Relaxed crystal structures

Sr9Ni3O14 (Pmmm), relaxed in r2SCAN:
{"group": "Pmmm", "cell": {"a": 11.329, "b": 3.722, "c": 8.768}, "sites": [["Sr", "2t", 0.5, 0.5, 0.1997], ["Sr", "4x", 0.1719, 0.5, 0.2092], ["Sr", "1c", 0, 0, 0.5], ["Sr", "2j", 0.3372, 0, 0.5], ["Ni", "1a", 0, 0, 0], ["Ni", "2i", 0.3335, 0, 0], ["O", "2i", 0.1559, 0, 0], ["O", "1b", 0.5, 0, 0], ["O", "2k", 0.3233, 0.5, 0], ["O", "2q", 0, 0, 0.2165], ["O", "4w", 0.3332, 0, 0.221], ["O", "1h", 0.5, 0.5, 0.5], ["O", "2l", 0.167, 0.5, 0.5]]}

Sr18Ni6O29 (Pmmm), relaxed in r2SCAN:
{"group": "Pmmm", "cell": {"a": 22.7, "b": 3.729, "c": 8.752}, "sites": [["Sr", "4x", 0.0854, 0.5, 0.2105], ["Sr", "4x", 0.2495, 0.5, 0.2013], ["Sr", "4x", 0.4162, 0.5, 0.2023], ["Sr", "1c", 0, 0, 0.5], ["Sr", "2j", 0.1694, 0, 0.5], ["Sr", "2j", 0.3342, 0, 0.5], ["Sr", "1d", 0.5, 0, 0.5], ["Ni", "1a", 0, 0, 0], ["Ni", "2i", 0.1662, 0, 0], ["Ni", "2i", 0.3337, 0, 0], ["Ni", "1b", 0.5, 0, 0], ["O", "2i", 0.0779, 0, 0], ["O", "2i", 0.2464, 0, 0], ["O", "2i", 0.4155, 0, 0], ["O", "2k", 0.1595, 0.5, 0], ["O", "2k", 0.3304, 0.5, 0], ["O", "1f", 0.5, 0.5, 0], ["O", "2q", 0, 0, 0.2162], ["O", "4w", 0.1657, 0, 0.2205], ["O", "4w", 0.3328, 0, 0.2199], ["O", "2s", 0.5, 0, 0.22], ["O", "2l", 0.0829, 0.5, 0.5], ["O", "2l", 0.2489, 0.5, 0.5], ["O", "2l", 0.4162, 0.5, 0.5]]}

Sr6Ni3O10 (Immm), relaxed in r2SCAN:
{"group": "Immm", "cell": {"a": 11.462, "b": 3.674, "c": 12.458}, "sites": [["Sr", "4i", 0, 0, 0.3503], ["Sr", "8m", 0.3364, 0, 0.3569], ["Ni", "2a", 0, 0, 0], ["Ni", "4e", 0.3397, 0, 0], ["O", "4e", 0.1836, 0, 0], ["O", "2b", 0, 0.5, 0.5], ["O", "2d", 0.5, 0, 0.5], ["O", "4i", 0, 0, 0.1566], ["O", "8m", 0.3377, 0, 0.153]]}

Sr8Ni4O15 (Pmmm), relaxed in r2SCAN:
{"group": "Pmmm", "cell": {"a": 7.608, "b": 3.756, "c": 12.399}, "sites": [["Sr", "4x", 0.2586, 0.5, 0.1476], ["Sr", "2q", 0, 0, 0.3592], ["Sr", "2s", 0.5, 0, 0.3609], ["Ni", "1a", 0, 0, 0], ["Ni", "1b", 0.5, 0, 0], ["Ni", "2l", 0.2499, 0.5, 0.5], ["O", "2i", 0.2352, 0, 0], ["O", "1f", 0.5, 0.5, 0], ["O", "2q", 0, 0, 0.152], ["O", "2s", 0.5, 0, 0.156], ["O", "4x", 0.2505, 0.5, 0.3445], ["O", "2j", 0.2493, 0, 0.5], ["O", "1g", 0, 0.5, 0.5], ["O", "1h", 0.5, 0.5, 0.5]]}

Sr8Ni4O15 (Pmmm), relaxed in r2SCAN+U:
{"group": "Pmmm", "cell": {"a": 7.663, "b": 3.773, "c": 12.397}, "sites": [["Sr", "4x", 0.2601, 0.5, 0.1465], ["Sr", "2q", 0, 0, 0.3587], ["Sr", "2s", 0.5, 0, 0.3609], ["Ni", "1a", 0, 0, 0], ["Ni", "1b", 0.5, 0, 0], ["Ni", "2l", 0.2498, 0.5, 0.5], ["O", "2i", 0.2339, 0, 0], ["O", "1f", 0.5, 0.5, 0], ["O", "2q", 0, 0, 0.1526], ["O", "2s", 0.5, 0, 0.1574], ["O", "4x", 0.2505, 0.5, 0.344], ["O", "2j", 0.2492, 0, 0.5], ["O", "1g", 0, 0.5, 0.5], ["O", "1h", 0.5, 0.5, 0.5]]}

Sr8Ni4O15 (P-4m2), relaxed in r2SCAN:
{"group": "P-4m2", "cell": {"a": 7.59, "c": 12.37}, "sites": [["Sr", "4j", 0.2432, 0, 0.1084], ["Sr", "4j", 0.2443, 0, 0.3905], ["Sr", "4k", 0.2402, 0.5, 0.3966], ["Sr", "4k", 0.2415, 0.5, 0.1038], ["Ni", "4j", 0.2511, 0, 0.7499], ["Ni", "4k", 0.2381, 0.5, 0.7494], ["O", "2e", 0, 0, 0.2495], ["O", "2g", 0, 0.5, 0.251], ["O", "2g", 0, 0.5, 0.7627], ["O", "4j", 0.2481, 0, 0.593], ["O", "4j", 0.249, 0, 0.9068], ["O", "4k", 0.255, 0.5, 0.5977], ["O", "4k", 0.2672, 0.5, 0.9009], ["O", "8l", 0.2558, 0.2685, 0.2507]]}
